Relaxed structures: InP/In0.625Al0.375As0.5P0.5 on InP(110)

Each layer is strained to the substrate's lattice, and an alloy is one quasirandom cell.

A superlattice of the two layers (Al12As16In52P48), relaxed in r2SCAN:
128
Lattice="8.3226 0 0 0 11.77 0 0 0 32.9831" pbc="T T T"
P 2.085 4.315 0.911
In 4.161 0.042 1.039
P 6.239 4.313 0.974
In 0.001 5.798 1.022
In 4.161 5.814 1.019
In -0.001 0.01 1.058
P 2.088 10.326 1.103
P 6.234 10.316 1.077
P 0 1.458 3.145
In 2.083 2.92 3.074
In 6.241 2.919 3.118
P 0 7.303 3.095
P 4.162 7.298 3.1
In 2.085 8.784 3.129
In 6.237 8.788 3.118
P 4.162 1.455 3.152
P 2.079 4.384 5.171
P 6.243 4.392 5.196
In 0.002 5.861 5.201
In 4.159 5.854 5.197
P 2.08 10.254 5.21
P 6.243 10.255 5.203
In 0.002 11.732 5.204
In 4.16 11.729 5.214
P 0 1.44 7.277
P 4.16 1.437 7.292
In 2.08 2.913 7.264
In 6.242 2.91 7.272
P 0.001 7.317 7.295
P 4.16 7.321 7.279
In 2.08 8.79 7.291
In 6.242 8.79 7.285
P 2.082 4.369 9.364
P 6.24 4.375 9.358
In 0.001 5.844 9.38
In 4.159 5.846 9.355
P 2.08 10.268 9.363
P 6.242 10.269 9.358
In 0.001 11.739 9.355
In 4.16 11.74 9.38
P 8.321 1.438 11.433
In 6.241 2.906 11.439
P 4.161 7.325 11.428
In 2.078 8.792 11.436
In 6.244 8.793 11.432
P 4.162 1.429 11.475
In 2.081 2.904 11.459
P 0 7.314 11.469
P 2.083 4.376 13.548
P 6.238 4.379 13.515
In 4.159 5.844 13.498
P 2.074 10.261 13.515
P 6.248 10.251 13.518
In 8.321 11.738 13.509
In 0.002 5.851 13.565
In 4.162 11.734 13.568
P 0.003 1.481 15.559
In 6.236 2.932 15.613
P 4.152 7.306 15.575
In 2.083 8.785 15.587
In 6.248 8.756 15.585
P 4.151 1.434 15.677
In 2.08 2.944 15.665
P 0.018 7.261 15.71
In 0.06 0.017 17.625
Al 4.092 0.043 17.591
P 6.341 4.516 17.622
Al 0.016 5.833 17.622
P 2.192 10.379 17.577
As 6.131 10.417 17.613
In 4.141 5.863 17.67
P 1.975 4.434 17.778
As 4.038 1.549 19.552
In 6.257 2.966 19.643
As 0.017 7.281 19.609
In 2.105 8.888 19.64
Al 2.063 3.029 19.729
P 4.146 7.372 19.722
In 6.222 8.84 19.694
As 0.118 1.52 19.77
Al 0.016 0.113 21.776
In 4.148 0.16 21.8
P 2.107 4.263 21.789
In 0.061 5.815 21.806
In 4.095 5.867 21.764
As 1.985 10.42 21.771
As 6.34 10.445 21.767
As 6.211 4.345 21.863
As 0.006 1.633 23.721
Al 2.111 2.988 23.828
P 4.144 7.368 23.799
In 2.07 8.828 23.846
In 6.264 8.791 23.813
P 4.144 1.652 23.912
Al 6.202 2.956 23.874
P 0.029 7.281 23.903
P 6.34 4.449 25.726
In 0.059 0.054 25.818
Al 4.092 0.117 25.754
P 1.98 4.368 25.817
Al 0.017 5.791 25.753
In 4.144 5.828 25.825
P 2.201 10.435 25.805
As 6.123 10.462 25.826
As 4.042 1.574 27.73
As 0.019 7.265 27.731
Al 2.064 3.038 27.844
In 6.26 2.98 27.818
In 2.114 8.878 27.825
P 4.149 7.342 27.886
In 6.218 8.831 27.873
As 0.12 1.536 27.973
In 4.147 0.153 29.943
P 2.105 4.272 29.907
In 0.064 5.826 29.94
As 6.336 10.448 29.945
Al 0.02 0.106 29.964
As 6.221 4.359 30.042
In 4.098 5.876 29.958
As 1.992 10.413 29.959
As 0.007 1.596 31.929
Al 2.12 2.964 31.928
P 4.154 1.662 32.014
Al 6.204 2.931 32.029
P 0.013 7.341 31.984
P 4.152 7.384 31.997
In 2.066 8.835 32.045
In 6.261 8.824 32.006
